Relaxed crystal structures

NbNi2Te3 (P21/m), relaxed in r2SCAN+rVV10:
{"group": "P2_1/m", "cell": {"a": 7.544, "b": 3.727, "c": 10.238, "beta": 108.09}, "sites": [["Ni", "2e", 0.0411, 0.25, 0.4327], ["Ni", "2e", 0.5938, 0.25, 0.0901], ["Nb", "2e", 0.2097, 0.25, 0.6999], ["Te", "2e", 0.5796, 0.25, 0.8391], ["Te", "2e", 0.7234, 0.25, 0.4981], ["Te", "2e", 0.949, 0.25, 0.1686]]}

Cs2TiTe3 (Cmcm), relaxed in r2SCAN+rVV10:
{"group": "Cmcm", "cell": {"a": 13.426, "b": 10.115, "c": 7.357}, "sites": [["Cs", "8g", 0.1499, 0.1688, 0.25], ["Ti", "4c", 0, 0.5809, 0.25], ["Te", "4c", 0, 0.8361, 0.25], ["Te", "8e", 0.3615, 0, 0]]}

CsPt2Te3 (R-3m), relaxed in r2SCAN+rVV10:
{"group": "R-3m", "cell": {"a": 7.957, "c": 21.315}, "sites": [["Cs", "6c", 0, 0, 0.2069], ["Pt", "3a", 0, 0, 0], ["Pt", "9e", 0.5, 0, 0], ["Te", "18h", 0.1713, 0.8287, 0.0617]]}

KPt2Te3 (R-3m), relaxed in r2SCAN+rVV10:
{"group": "R-3m", "cell": {"a": 7.937, "c": 19.339}, "sites": [["K", "6c", 0, 0, 0.2104], ["Pt", "3a", 0, 0, 0], ["Pt", "9e", 0.5, 0, 0], ["Te", "18h", 0.171, 0.829, 0.0683]]}

K2PtTe3 (C2/m), relaxed in r2SCAN+rVV10:
{"group": "C2/m", "cell": {"a": 7.433, "b": 12.941, "c": 8.452, "beta": 108.39}, "sites": [["Pt", "4g", 0, 0.3327, 0], ["K", "2a", 0, 0, 0], ["K", "2d", 0, 0.5, 0.5], ["K", "4h", 0, 0.145, 0.5], ["Te", "4i", 0.6759, 0, 0.1837], ["Te", "8j", 0.2625, 0.1961, 0.1877]]}

CsNi2Te3 (R-3m), relaxed in r2SCAN+rVV10:
{"group": "R-3m", "cell": {"a": 7.59, "c": 21.349}, "sites": [["Cs", "6c", 0, 0, 0.2057], ["Ni", "3a", 0, 0, 0], ["Ni", "9e", 0.5, 0, 0], ["Te", "18h", 0.172, 0.828, 0.0584]]}

CsPd2Te3 (R-3m), relaxed in r2SCAN+rVV10:
{"group": "R-3m", "cell": {"a": 7.932, "c": 21.292}, "sites": [["Cs", "6c", 0, 0, 0.207], ["Pd", "3a", 0, 0, 0], ["Pd", "9e", 0.5, 0, 0], ["Te", "18h", 0.1713, 0.8287, 0.0626]]}

Cs2HfTe3 (Cmcm), relaxed in r2SCAN+rVV10:
{"group": "Cmcm", "cell": {"a": 13.547, "b": 10.18, "c": 7.619}, "sites": [["Cs", "8g", 0.1505, 0.1697, 0.25], ["Hf", "4c", 0, 0.5806, 0.25], ["Te", "4c", 0, 0.8441, 0.25], ["Te", "8e", 0.3563, 0, 0]]}

CsPt2Te3 (P-3m1), relaxed in r2SCAN+rVV10:
{"group": "P-3m1", "cell": {"a": 7.95, "c": 7.278}, "sites": [["Cs", "2d", "1/3", "2/3", 0.6299], ["Pt", "1a", 0, 0, 0], ["Pt", "3e", 0.5, 0, 0], ["Te", "6i", 0.1703, 0.8297, 0.1809]]}

CsPt2Te3 (Pmmn), relaxed in r2SCAN+rVV10:
{"group": "Pmmn", "origin": 2, "cell": {"a": 12.136, "b": 3.934, "c": 7.851}, "sites": [["Cs", "2b", 0.25, 0.75, 1.0257], ["Pt", "4f", 0.6325, 0.25, 0.5291], ["Te", "2a", 0.25, 0.25, 0.6222], ["Te", "4f", 0.4635, 0.25, 0.2991]]}
